Relaxed structures from a DFT study of a free-standing 0.6 nm diameter [100] nanowire of CuAl2 (I4/mcm); 12 atoms per repeat

They can include metastable forms, forms that only their symmetry keeps from distorting, and reference structures, such as a clean host or a free molecule. Many lattices were held, and may come from another functional.

A wire (8 Al and 4 Cu atoms), relaxed in PBEsol:
12
Lattice="5.995 0 0 0 16.5 0 0 -8.25 14.2894" pbc="T F F"
Cu 3.007 4.142 4.967
Al 5.109 3.078 5.536
Al 0.927 5.22 5.6
Al 1.723 2.632 6.267
Al 4.264 5.627 6.32
Cu 5.8 1.729 7.437
Cu 0.184 6.515 7.511
Cu 5.993 4.115 7.895
Al 3.834 3.087 8.052
Al 2.147 5.15 8.137
Al 1.536 2.452 8.978
Al 4.454 5.751 9.036

A wire (8 Al and 4 Cu atoms), relaxed in PBEsol:
12
Lattice="5.995 0 0 0 16.5 0 0 -8.25 14.2894" pbc="T F F"
Cu 2.998 4.125 4.654
Al 4.428 2.548 5.64
Al 1.567 5.702 5.64
Al 1.982 2.821 6.541
Al 4.013 5.429 6.54
Cu 0 4.125 6.765
Cu 5.859 1.744 7.386
Cu 0.136 6.506 7.385
Al 3.997 3.162 8.345
Al 1.998 5.088 8.345
Al 0.646 2.97 9.248
Al 5.349 5.281 9.248

A wire (8 Al and 4 Cu atoms), relaxed in r2SCAN:
12
Lattice="5.995 0 0 0 16.5 0 0 -8.25 14.2894" pbc="T F F"
Cu 3.008 4.136 4.992
Al 5.119 3.097 5.563
Al 0.924 5.201 5.635
Al 1.717 2.606 6.249
Al 4.272 5.648 6.303
Cu 5.809 1.727 7.433
Cu 0.171 6.519 7.52
Cu 5.992 4.116 7.942
Al 3.84 3.093 8.027
Al 2.14 5.15 8.123
Al 1.56 2.458 8.943
Al 4.427 5.75 9.006
